Relaxed structures from a DFT study of CH3CH2C adsorbed on Si/Ti-terminated C54-TiSi2(131) (axes a < b < c)

They can include metastable forms and reference structures, such as a clean host or a free molecule. Learned potentials proposed many of the starting structures, and made any amorphous part.

A slab (C3H5Si48Ti24), relaxed in rev-vdW-DF2 with the first 36 atoms held:
80
Lattice="11.2998 0 0 -0.3276 9.7828 0 0 0 25" pbc="T T F"
Ti 2.534 0.134 6.02
Si -0.004 1.211 6
Si 8.731 2.317 6.04
Ti 6.192 3.394 6.02
Si 3.653 4.472 6
Si 1.088 5.578 6.04
Ti 9.849 6.655 6.02
Si 7.311 7.733 6
Si 4.746 8.839 6.04
Si 6.667 0.95 6.575
Si 4.103 2.057 6.615
Ti 1.564 3.134 6.596
Si 10.325 4.211 6.575
Si 7.76 5.317 6.615
Ti 5.221 6.395 6.596
Si 2.682 7.472 6.575
Si 0.117 8.578 6.615
Ti 8.879 9.656 6.596
Si 4.083 0.167 8.302
Si 1.518 1.274 8.342
Ti 10.279 2.351 8.322
Si 7.74 3.428 8.302
Si 5.175 4.535 8.342
Ti 2.636 5.612 8.322
Si 0.098 6.689 8.302
Si 8.832 7.796 8.342
Ti 6.294 8.873 8.322
Si 8.189 1.013 8.918
Ti 5.651 2.09 8.898
Si 3.112 3.168 8.878
Si 0.547 4.274 8.918
Ti 9.308 5.351 8.898
Si 6.769 6.428 8.878
Si 4.204 7.535 8.918
Ti 1.666 8.612 8.898
Si 10.427 9.69 8.878
Si 0.501 2.378 10.591
Si 4.172 5.647 10.641
Si 7.84 8.921 10.612
Si 5.597 0.267 10.686
Ti 3.042 1.313 10.671
Si 9.236 3.523 10.674
Ti 6.697 4.592 10.678
Si 1.624 6.779 10.69
Ti 10.379 7.848 10.68
Ti 9.719 1.054 11.236
Si 7.214 2.159 11.189
Ti 2.076 4.296 11.215
Si 10.884 5.398 11.167
Ti 5.754 7.588 11.193
Si 3.246 8.649 11.188
Si 4.605 3.248 11.267
Si 8.284 6.529 11.256
Si 0.618 9.781 11.315
Ti 7.148 0.29 12.877
Si 4.677 1.298 12.944
Si 1.901 2.343 12.93
Ti 10.776 3.523 12.868
Si 8.339 4.554 12.922
Si 5.863 5.804 12.898
Ti 3.225 6.74 12.931
Si 9.322 8.971 12.949
Si 0.73 7.784 12.959
Ti 9.872 6.521 13.423
Si 8.704 2.162 13.518
Ti 6.166 3.322 13.481
Si 4.776 8.66 13.488
Ti 2.25 9.744 13.463
Si 11.211 1.055 13.577
Si 3.185 4.219 13.552
Si 1.026 5.409 13.575
Si 7.309 7.657 13.551
C 4.703 5.073 14.152
H 6.936 4.049 15.458
C 5.033 5.133 15.646
H 5.478 2.984 15.77
H 5.533 6.086 15.895
C 5.957 3.963 15.998
H 4.113 5.083 16.254
H 6.242 3.921 17.059

A slab (C3H5Si48Ti24), relaxed in rev-vdW-DF2 with the first 36 atoms held:
80
Lattice="11.2998 0 0 -0.3276 9.7828 0 0 0 25" pbc="T T F"
Ti 2.534 0.134 6.02
Si -0.004 1.211 6
Si 8.731 2.317 6.04
Ti 6.192 3.394 6.02
Si 3.653 4.472 6
Si 1.088 5.578 6.04
Ti 9.849 6.655 6.02
Si 7.311 7.733 6
Si 4.746 8.839 6.04
Si 6.667 0.95 6.575
Si 4.103 2.057 6.615
Ti 1.564 3.134 6.596
Si 10.325 4.211 6.575
Si 7.76 5.317 6.615
Ti 5.221 6.395 6.596
Si 2.682 7.472 6.575
Si 0.117 8.578 6.615
Ti 8.879 9.656 6.596
Si 4.083 0.167 8.302
Si 1.518 1.274 8.342
Ti 10.279 2.351 8.322
Si 7.74 3.428 8.302
Si 5.175 4.535 8.342
Ti 2.636 5.612 8.322
Si 0.098 6.689 8.302
Si 8.832 7.796 8.342
Ti 6.294 8.873 8.322
Si 8.189 1.013 8.918
Ti 5.651 2.09 8.898
Si 3.112 3.168 8.878
Si 0.547 4.274 8.918
Ti 9.308 5.351 8.898
Si 6.769 6.428 8.878
Si 4.204 7.535 8.918
Ti 1.666 8.612 8.898
Si 10.427 9.69 8.878
Si 0.517 2.388 10.613
Si 4.17 5.64 10.613
Si 7.822 8.91 10.629
Si 5.598 0.254 10.677
Ti 3.044 1.322 10.671
Si 9.254 3.508 10.663
Ti 6.696 4.585 10.662
Si 1.617 6.78 10.668
Ti 10.357 7.853 10.682
Ti 9.72 1.029 11.228
Si 7.22 2.145 11.181
Ti 2.076 4.312 11.243
Si 10.876 5.407 11.185
Ti 5.734 7.56 11.204
Si 3.237 8.672 11.177
Si 0.943 0.006 11.292
Si 4.601 3.261 11.285
Si 8.258 6.524 11.273
Si 8.283 4.542 12.824
Ti 7.137 0.28 12.882
Si 4.679 1.274 12.899
Si 2.012 2.429 12.931
Ti 3.181 6.809 12.866
Si 0.686 7.814 12.894
Ti 10.796 3.589 12.987
Si 5.654 5.73 12.992
Si 9.302 8.965 12.99
Ti 6.205 3.251 13.447
Si 11.26 1.039 13.509
Si 8.729 2.123 13.524
Si 3.685 4.303 13.492
Ti 9.879 6.434 13.53
Si 7.236 7.586 13.488
Si 4.772 8.628 13.532
Ti 2.224 9.777 13.455
Si 1.257 5.425 13.558
C 11.11 4.889 14.534
H 8.863 6.115 15.566
H 10.271 7.27 15.649
C 10.804 5.159 15.99
C 9.829 6.338 16.081
H 10.343 4.271 16.459
H 0.416 5.391 16.567
H 9.541 6.604 17.108

A slab (C3H5Si48Ti24), relaxed in rev-vdW-DF2 with the first 36 atoms held:
80
Lattice="11.2998 0 0 -0.3276 9.7828 0 0 0 25" pbc="T T F"
Ti 2.534 0.134 6.02
Si -0.004 1.211 6
Si 8.731 2.317 6.04
Ti 6.192 3.394 6.02
Si 3.653 4.472 6
Si 1.088 5.578 6.04
Ti 9.849 6.655 6.02
Si 7.311 7.733 6
Si 4.746 8.839 6.04
Si 6.667 0.95 6.575
Si 4.103 2.057 6.615
Ti 1.564 3.134 6.596
Si 10.325 4.211 6.575
Si 7.76 5.317 6.615
Ti 5.221 6.395 6.596
Si 2.682 7.472 6.575
Si 0.117 8.578 6.615
Ti 8.879 9.656 6.596
Si 4.083 0.167 8.302
Si 1.518 1.274 8.342
Ti 10.279 2.351 8.322
Si 7.74 3.428 8.302
Si 5.175 4.535 8.342
Ti 2.636 5.612 8.322
Si 0.098 6.689 8.302
Si 8.832 7.796 8.342
Ti 6.294 8.873 8.322
Si 8.189 1.013 8.918
Ti 5.651 2.09 8.898
Si 3.112 3.168 8.878
Si 0.547 4.274 8.918
Ti 9.308 5.351 8.898
Si 6.769 6.428 8.878
Si 4.204 7.535 8.918
Ti 1.666 8.612 8.898
Si 10.427 9.69 8.878
Si 0.501 2.379 10.592
Si 4.17 5.646 10.646
Si 7.841 8.921 10.612
Si 5.596 0.269 10.687
Ti 3.04 1.312 10.674
Si 9.239 3.523 10.674
Ti 6.702 4.586 10.667
Si 1.623 6.779 10.692
Ti 10.378 7.847 10.68
Ti 9.718 1.057 11.243
Si 7.222 2.155 11.181
Si 4.61 3.24 11.242
Ti 2.075 4.298 11.215
Si 10.882 5.399 11.17
Ti 5.75 7.591 11.188
Si 3.244 8.648 11.188
Si 0.941 -0.001 11.318
Si 8.284 6.528 11.253
Ti 7.147 0.294 12.879
Si 1.907 2.348 12.934
Ti 10.775 3.523 12.87
Si 8.328 4.569 12.946
Si 5.852 5.798 12.862
Ti 3.219 6.75 12.94
Si 9.318 8.97 12.949
Si 4.673 1.301 12.961
Si 0.727 7.787 12.954
Ti 9.867 6.526 13.426
Si 8.688 2.183 13.524
Ti 6.16 3.326 13.458
Si 7.293 7.652 13.546
Si 4.78 8.662 13.488
Ti 2.248 9.745 13.464
Si 11.213 1.059 13.577
Si 3.15 4.233 13.565
Si 1.011 5.42 13.577
C 4.762 4.949 14.119
H 6.17 3.983 15.506
C 5.33 4.772 15.515
H 5.888 5.674 15.823
H 3.818 3.417 16.311
C 4.342 4.342 16.596
H 3.583 5.125 16.742
H 4.856 4.169 17.552

A slab (C3H5Si48Ti24), relaxed in rev-vdW-DF2 with the first 36 atoms held:
80
Lattice="11.2998 0 0 -0.3276 9.7828 0 0 0 25" pbc="T T F"
Ti 2.534 0.134 6.02
Si -0.004 1.211 6
Si 8.731 2.317 6.04
Ti 6.192 3.394 6.02
Si 3.653 4.472 6
Si 1.088 5.578 6.04
Ti 9.849 6.655 6.02
Si 7.311 7.733 6
Si 4.746 8.839 6.04
Si 6.667 0.95 6.575
Si 4.103 2.057 6.615
Ti 1.564 3.134 6.596
Si 10.325 4.211 6.575
Si 7.76 5.317 6.615
Ti 5.221 6.395 6.596
Si 2.682 7.472 6.575
Si 0.117 8.578 6.615
Ti 8.879 9.656 6.596
Si 4.083 0.167 8.302
Si 1.518 1.274 8.342
Ti 10.279 2.351 8.322
Si 7.74 3.428 8.302
Si 5.175 4.535 8.342
Ti 2.636 5.612 8.322
Si 0.098 6.689 8.302
Si 8.832 7.796 8.342
Ti 6.294 8.873 8.322
Si 8.189 1.013 8.918
Ti 5.651 2.09 8.898
Si 3.112 3.168 8.878
Si 0.547 4.274 8.918
Ti 9.308 5.351 8.898
Si 6.769 6.428 8.878
Si 4.204 7.535 8.918
Ti 1.666 8.612 8.898
Si 10.427 9.69 8.878
Si 0.501 2.379 10.592
Si 4.171 5.645 10.646
Si 7.84 8.921 10.612
Si 5.597 0.268 10.687
Ti 3.04 1.312 10.674
Si 9.239 3.523 10.674
Ti 6.702 4.585 10.667
Si 1.623 6.779 10.692
Ti 10.378 7.847 10.68
Ti 9.718 1.057 11.243
Si 7.222 2.154 11.181
Si 4.611 3.239 11.242
Ti 2.075 4.298 11.215
Si 10.882 5.399 11.17
Ti 5.75 7.591 11.188
Si 3.244 8.648 11.188
Si 0.941 -0.001 11.317
Si 8.284 6.528 11.253
Ti 7.148 0.293 12.879
Si 1.907 2.348 12.933
Ti 10.776 3.523 12.87
Si 8.329 4.568 12.946
Si 5.853 5.797 12.863
Ti 3.219 6.75 12.94
Si 9.317 8.97 12.949
Si 4.673 1.302 12.962
Si 0.727 7.787 12.954
Ti 9.867 6.525 13.426
Si 8.689 2.183 13.524
Ti 6.161 3.325 13.458
Si 7.293 7.652 13.547
Si 4.78 8.662 13.488
Ti 2.248 9.745 13.463
Si 11.214 1.059 13.576
Si 3.151 4.233 13.565
Si 1.011 5.42 13.578
C 4.764 4.947 14.119
H 6.17 3.974 15.505
C 5.332 4.766 15.514
H 5.894 5.665 15.822
H 3.816 3.415 16.309
C 4.344 4.338 16.596
H 3.588 5.123 16.743
H 4.858 4.162 17.551

A slab (C3H5Si48Ti24), relaxed in rev-vdW-DF2 with the first 36 atoms held:
80
Lattice="11.2998 0 0 -0.3276 9.7828 0 0 0 25" pbc="T T F"
Ti 2.534 0.134 6.02
Si -0.004 1.211 6
Si 8.731 2.317 6.04
Ti 6.192 3.394 6.02
Si 3.653 4.472 6
Si 1.088 5.578 6.04
Ti 9.849 6.655 6.02
Si 7.311 7.733 6
Si 4.746 8.839 6.04
Si 6.667 0.95 6.575
Si 4.103 2.057 6.615
Ti 1.564 3.134 6.596
Si 10.325 4.211 6.575
Si 7.76 5.317 6.615
Ti 5.221 6.395 6.596
Si 2.682 7.472 6.575
Si 0.117 8.578 6.615
Ti 8.879 9.656 6.596
Si 4.083 0.167 8.302
Si 1.518 1.274 8.342
Ti 10.279 2.351 8.322
Si 7.74 3.428 8.302
Si 5.175 4.535 8.342
Ti 2.636 5.612 8.322
Si 0.098 6.689 8.302
Si 8.832 7.796 8.342
Ti 6.294 8.873 8.322
Si 8.189 1.013 8.918
Ti 5.651 2.09 8.898
Si 3.112 3.168 8.878
Si 0.547 4.274 8.918
Ti 9.308 5.351 8.898
Si 6.769 6.428 8.878
Si 4.204 7.535 8.918
Ti 1.666 8.612 8.898
Si 10.427 9.69 8.878
Si 0.513 2.382 10.615
Si 4.163 5.651 10.625
Si 7.831 8.912 10.616
Si 5.596 0.243 10.659
Ti 3.035 1.321 10.658
Si 9.259 3.519 10.671
Ti 6.698 4.594 10.68
Si 1.61 6.776 10.677
Ti 10.356 7.846 10.678
Ti 9.717 1.052 11.249
Si 7.217 2.142 11.171
Ti 2.08 4.301 11.214
Si 10.878 5.412 11.183
Ti 5.735 7.551 11.224
Si 3.233 8.664 11.184
Si 0.942 0.002 11.29
Si 4.589 3.268 11.263
Si 8.259 6.528 11.292
Si 4.618 1.277 12.801
Ti 10.824 3.549 12.875
Si 8.326 4.567 12.905
Ti 3.152 6.79 12.879
Si 0.697 7.793 12.897
Si 9.325 8.959 12.947
Ti 7.125 0.334 12.993
Si 1.996 2.469 12.992
Si 5.641 5.707 12.993
Si 0.035 1.041 13.498
Si 8.893 2.168 13.539
Ti 6.22 3.168 13.482
Si 3.619 4.308 13.52
Si 1.119 5.363 13.543
Ti 9.866 6.523 13.462
Si 7.276 7.559 13.499
Si 4.743 8.63 13.521
Ti 2.222 9.772 13.452
C 7.393 1.698 14.498
H 6.214 3.254 15.53
C 6.888 2.332 15.754
H 5.19 1.006 16.057
H 7.695 2.801 16.344
C 6.026 1.423 16.636
H 6.633 0.583 17.001
H 5.621 1.974 17.498
